Relaxed surfaces of Ti2CN (P4/mmm)

Miller indices refer to the conventional cell with roughly a = 3.0 Å, c = 4.3 Å. A slab's termination, or an adsorbate's site, needn't be the most stable one. Unless it was free, the lattice is the bulk crystal's, which may come from another functional.

A (101) slab (8 C, 8 N and 16 Ti atoms), relaxed in RPBE:
32
Lattice="5.2827 0 0 0 6.1008 0 0 0 24.6618" pbc="T T F"
Ti 2.611 4.514 7.575
Ti 5.153 0.088 7.657
C 1.68 6.056 8.49
C 1.849 3.119 8.603
N 4.305 4.641 8.566
N 4.447 1.443 8.688
Ti 0.912 1.551 9.831
Ti 3.546 3.006 9.803
Ti 3.474 0.018 9.922
Ti 0.857 4.552 9.879
N 2.646 1.533 11.072
C 0.014 3.047 11.053
N 2.626 4.572 11.101
C 5.278 6.096 11.098
Ti 4.416 1.523 12.323
Ti 1.783 3.047 12.311
Ti 4.386 4.573 12.338
Ti 1.737 6.097 12.35
N 0.893 1.521 13.561
C 3.524 3.045 13.564
N 0.873 4.583 13.589
C 3.506 6.098 13.608
Ti 0.046 3.068 14.74
Ti 2.663 1.501 14.783
Ti 2.608 4.602 14.831
Ti 5.257 6.057 14.858
N 4.355 4.494 15.974
C 1.671 0.068 16.059
N 4.498 1.591 16.096
C 1.84 3.006 16.172
Ti 3.649 3.139 17.005
Ti 0.909 1.464 17.087

A (101) slab with OH added as an adsorbate (16 C, 1 H, 16 N, 1 O and 32 Ti atoms), relaxed in RPBE with the first 36 atoms held:
66
Lattice="5.2827 6.1008 0 -5.2827 6.1008 0 0 0 24.6618" pbc="T T F"
Ti -2.672 4.514 6.325
Ti 2.611 4.514 6.325
Ti -0.13 6.189 6.407
Ti 5.153 6.189 6.407
C -3.603 6.056 7.24
C 1.68 6.056 7.24
N -0.978 4.641 7.316
N -0.978 10.742 7.316
N -0.836 1.443 7.438
C 1.849 3.119 7.353
N -0.836 7.544 7.438
C 1.849 9.219 7.353
Ti 0.912 1.551 8.581
Ti -1.737 3.006 8.553
Ti 0.857 4.552 8.629
Ti 0.912 7.652 8.581
Ti -1.737 9.107 8.553
Ti 0.857 10.653 8.629
Ti -1.809 6.119 8.672
Ti 3.474 6.119 8.672
C 0.014 3.047 9.803
C -0.004 6.096 9.848
C 5.278 6.096 9.848
N -2.636 7.634 9.822
N 2.646 7.634 9.822
C 0.014 9.148 9.803
N -2.656 4.572 9.851
N 2.626 4.572 9.851
Ti -0.866 1.523 11.073
Ti 1.783 3.047 11.061
Ti -0.896 4.573 11.088
Ti -3.546 6.097 11.1
Ti 1.737 6.097 11.1
Ti -0.866 7.623 11.073
Ti 1.783 9.148 11.061
Ti -0.896 10.674 11.088
N 0.895 1.525 12.312
C -1.757 3.046 12.315
N 0.876 4.579 12.349
N 0.896 7.622 12.31
C -1.762 9.147 12.313
N 0.878 10.691 12.331
C -1.773 6.099 12.359
C 3.505 6.094 12.365
Ti 0.045 3.063 13.483
Ti -2.615 7.607 13.534
Ti 2.655 7.594 13.548
Ti 0.046 9.177 13.467
Ti -2.674 4.602 13.579
Ti 2.606 4.606 13.609
Ti -0.01 6.061 13.615
Ti -0.03 12.151 13.614
N -0.927 4.491 14.724
N -0.923 10.586 14.729
N -0.789 1.591 14.835
C -3.614 6.171 14.816
C 1.659 6.174 14.835
N -0.789 7.694 14.755
C 1.841 9.117 14.909
C 1.845 2.995 14.959
Ti -1.627 3.136 15.749
Ti 0.893 1.466 15.84
Ti 0.845 7.633 15.841
Ti -1.571 9.195 15.771
O -0.457 8.479 17.383
H -0.15 9 18.14

A (101) slab with OH added as an adsorbate (16 C, 1 H, 16 N, 1 O and 32 Ti atoms), relaxed in RPBE with the first 36 atoms held:
66
Lattice="5.2827 6.1008 0 -5.2827 6.1008 0 0 0 24.6618" pbc="T T F"
Ti -2.672 4.514 6.325
Ti 2.611 4.514 6.325
Ti -0.13 6.189 6.407
Ti 5.153 6.189 6.407
C -3.603 6.056 7.24
C 1.68 6.056 7.24
N -0.978 4.641 7.316
N -0.978 10.742 7.316
N -0.836 1.443 7.438
C 1.849 3.119 7.353
N -0.836 7.544 7.438
C 1.849 9.219 7.353
Ti 0.912 1.551 8.581
Ti -1.737 3.006 8.553
Ti 0.857 4.552 8.629
Ti 0.912 7.652 8.581
Ti -1.737 9.107 8.553
Ti 0.857 10.653 8.629
Ti -1.809 6.119 8.672
Ti 3.474 6.119 8.672
C 0.014 3.047 9.803
C -0.004 6.096 9.848
C 5.278 6.096 9.848
N -2.636 7.634 9.822
N 2.646 7.634 9.822
C 0.014 9.148 9.803
N -2.656 4.572 9.851
N 2.626 4.572 9.851
Ti -0.866 1.523 11.073
Ti 1.783 3.047 11.061
Ti -0.896 4.573 11.088
Ti -3.546 6.097 11.1
Ti 1.737 6.097 11.1
Ti -0.866 7.623 11.073
Ti 1.783 9.148 11.061
Ti -0.896 10.674 11.088
N 0.894 1.524 12.311
C -1.757 3.045 12.316
N 0.877 4.578 12.349
N 0.897 7.621 12.31
C -1.762 9.148 12.313
N 0.879 10.691 12.33
C -1.772 6.098 12.359
C 3.505 6.092 12.367
Ti 0.046 3.061 13.483
Ti -2.611 7.606 13.536
Ti 2.655 7.593 13.548
Ti 0.047 9.179 13.469
Ti -2.673 4.6 13.578
Ti 2.612 4.602 13.613
Ti -0.007 6.059 13.611
Ti -0.028 12.15 13.615
N -0.926 4.488 14.724
N -0.788 7.696 14.737
N -0.923 10.581 14.729
N -0.786 1.59 14.835
C -3.612 6.169 14.814
C 1.657 6.178 14.84
C 1.838 9.114 14.911
C 1.856 2.992 14.967
Ti -1.627 3.136 15.747
Ti 0.895 1.461 15.841
Ti 0.837 7.629 15.841
Ti -1.57 9.184 15.781
O -0.425 8.492 17.385
H -0.676 8.194 18.271
